Relaxed structures: Fm-3m TaN(100) on P63/mmc Zr(10-11)

6 cells of TaN(100) on 3 of Zr(10-11), with [01-1] along [2-1-1-3]; the film is strained by +2.0% and −3.5% in the plane and +0.7% along its normal. The learned potential PET-MAD placed the film on the substrate, for up to three pairs of terminations. DFT then relaxed up to 6 Å on each side of the interface, with the rest of the substrate held and the rest of the film rigid, and the same atoms of each slab alone.

The strained slab of Fm-3m TaN(100) alone (36 N and 36 Ta atoms), relaxed in r2SCAN+rVV10:
72
Lattice="1.6182 5.8546 0 -9.709 0 0 0 0 25.6" pbc="T T F"
N -7.707 1.181 7.022
N -3.931 3.133 7.026
N -0.155 5.083 7.024
N -4.713 0.163 7.053
N -0.937 2.114 7.053
N -6.87 4.066 7.051
Ta -9.562 0.153 7.427
Ta -2.846 1.176 7.425
Ta -5.787 2.106 7.428
Ta -8.778 3.126 7.424
Ta -2.01 4.056 7.428
Ta -5.004 5.081 7.424
Ta -4.809 0.369 9.373
Ta -7.673 1.105 9.372
Ta -1.034 2.32 9.372
Ta -3.897 3.056 9.372
Ta -6.967 4.271 9.371
Ta -0.122 5.008 9.372
N 0.028 0.352 9.552
N -2.795 1.115 9.553
N -5.905 2.304 9.552
N -8.729 3.067 9.552
N -2.13 4.255 9.552
N -4.953 5.018 9.552
N -4.726 0.235 11.566
N -7.634 1.09 11.568
N -0.95 2.187 11.566
N -3.858 3.042 11.569
N -6.883 4.138 11.565
N -0.082 4.993 11.569
Ta -9.587 0.237 11.817
Ta -2.768 1.077 11.823
Ta -5.812 2.188 11.817
Ta -8.702 3.028 11.822
Ta -2.036 4.14 11.817
Ta -4.926 4.98 11.823
Ta -4.919 0.443 13.796
Ta -7.886 1.418 13.796
Ta -1.144 2.394 13.796
Ta -4.11 3.37 13.796
Ta -7.077 4.346 13.796
Ta -0.335 5.321 13.796
N -0.071 0.457 14.015
N -3.038 1.432 14.015
N -6.005 2.408 14.015
N 0.738 3.384 14.015
N -2.229 4.36 14.015
N -5.196 5.335 14.015
N -4.873 0.388 16.018
N -7.839 1.364 16.018
N -1.097 2.34 16.018
N -4.064 3.316 16.018
N -7.03 4.291 16.018
N -0.288 5.267 16.018
Ta -0.02 0.387 16.278
Ta -2.987 1.363 16.278
Ta -5.953 2.339 16.278
Ta 0.789 3.315 16.278
Ta -2.178 4.29 16.278
Ta -5.144 5.266 16.278
Ta -4.93 0.442 18.204
Ta -7.897 1.417 18.204
Ta -1.155 2.393 18.204
Ta -4.121 3.369 18.204
Ta -7.088 4.345 18.204
Ta -0.346 5.321 18.204
N -0.075 0.445 18.572
N -3.042 1.421 18.572
N -6.008 2.396 18.572
N 0.734 3.372 18.572
N -2.233 4.348 18.572
N -5.199 5.324 18.572
